Relaxed structures: Pnma NiSi(111) on Pnma PtSi(100)

3 cells of NiSi(111) on 5 of PtSi(100), with [1-10] along [001]; the film is strained by −1.4% and −4.8% in the plane and +2.3% along its normal. The learned potential PET-MAD placed the film on the substrate, for up to three pairs of terminations. DFT then relaxed up to 6 Å on each side of the interface, with the rest of the substrate held and the rest of the film rigid, and the same atoms of each slab alone.

The strained slab of Pnma NiSi(111) alone (60 Ni and 60 Si atoms), relaxed in r2SCAN+rVV10:
120
Lattice="0 5.9317 0 -18.0307 0 0 0 0 25.6" pbc="T T F"
Si -0.273 0.778 6.85
Si -12.295 2.757 6.851
Si -6.284 4.733 6.851
Ni -4.813 0.478 7.187
Si -10.083 0.649 7.247
Si -15.123 0.936 7.182
Ni -16.835 2.459 7.188
Si -4.072 2.624 7.247
Si -9.112 2.912 7.182
Ni -10.824 4.435 7.188
Si -16.095 4.605 7.247
Si -3.1 4.887 7.182
Ni -2.407 1.168 7.496
Ni -14.429 3.149 7.497
Ni -8.418 5.125 7.497
Si -7.052 1.029 7.65
Si -13.063 4.985 7.65
Si -1.045 3.005 7.65
Ni -13.168 1.201 8.38
Ni -7.157 3.177 8.381
Ni -1.146 5.154 8.381
Ni -16.837 0.325 8.681
Ni -10.827 2.301 8.679
Ni -4.816 4.277 8.678
Si -5.017 0.581 9.394
Si -17.037 2.56 9.394
Si -11.027 4.537 9.394
Ni -9.572 0.33 9.646
Ni -3.561 2.307 9.645
Ni -15.582 4.285 9.646
Si -1.769 0.964 9.717
Si -13.79 2.942 9.718
Si -7.78 4.919 9.718
Si -8.894 2.569 9.85
Si -2.883 4.545 9.85
Si -14.904 0.592 9.85
Ni -7.139 1.212 10.046
Ni -1.129 3.189 10.046
Ni -13.149 5.167 10.046
Si -11.716 0.971 10.251
Si -5.705 2.947 10.251
Si -17.726 4.925 10.252
Ni -17.902 1.207 10.985
Ni -11.892 3.184 10.985
Ni -5.881 5.161 10.985
Ni -3.501 0.292 11.228
Ni -15.522 2.27 11.228
Ni -9.512 4.247 11.228
Si -9.729 0.515 11.932
Si -3.719 2.492 11.932
Si -15.739 4.47 11.932
Ni -14.309 0.284 12.202
Ni -8.299 2.262 12.202
Ni -2.289 4.239 12.202
Si -1.572 0.528 12.418
Si -6.569 0.905 12.352
Si -13.593 2.505 12.418
Si -0.559 2.882 12.352
Si -7.582 4.482 12.418
Si -12.58 4.859 12.352
Ni -11.864 1.149 12.569
Ni -5.854 3.126 12.569
Ni -17.874 5.104 12.569
Si -16.438 0.906 12.803
Si -10.428 2.883 12.803
Si -4.417 4.861 12.803
Ni -4.614 1.124 13.508
Ni -16.634 3.101 13.508
Ni -10.624 5.079 13.508
Ni -8.257 0.229 13.784
Ni -2.247 2.206 13.784
Ni -14.268 4.183 13.784
Si -14.453 0.449 14.503
Si -8.443 2.426 14.503
Si -2.433 4.403 14.503
Ni -0.995 0.213 14.703
Ni -13.015 2.19 14.703
Ni -7.005 4.168 14.703
Si -11.232 0.836 14.895
Si -5.222 2.813 14.895
Si -17.243 4.79 14.895
Si -6.324 0.447 14.97
Si -0.314 2.424 14.97
Si -12.334 4.401 14.97
Ni -16.571 1.071 15.111
Ni -10.561 3.048 15.111
Ni -4.551 5.025 15.111
Si -3.161 0.864 15.347
Si -15.181 2.841 15.347
Si -9.171 4.818 15.347
Ni -9.329 1.095 16.115
Ni -3.319 3.072 16.115
Ni -15.339 5.049 16.115
Ni -12.953 0.171 16.261
Ni -6.943 2.148 16.261
Ni -0.933 4.125 16.261
Si -1.139 0.46 16.969
Si -13.159 2.437 16.969
Si -7.149 4.414 16.969
Ni -5.687 0.227 17.206
Ni -17.708 2.204 17.206
Ni -11.697 4.182 17.206
Si -11.075 0.402 17.64
Si -16.002 0.779 17.57
Ni -3.276 0.992 17.592
Si -5.065 2.379 17.64
Si -9.991 2.756 17.57
Ni -15.296 2.969 17.592
Si -17.085 4.356 17.64
Si -3.981 4.733 17.57
Ni -9.286 4.947 17.592
Si -7.804 0.712 17.961
Si -1.794 2.689 17.961
Si -13.815 4.667 17.961
Ni -13.957 0.901 18.396
Ni -7.947 2.878 18.396
Ni -1.936 4.855 18.396
Ni -17.83 0.182 18.694
Ni -11.82 2.159 18.694
Ni -5.809 4.136 18.694
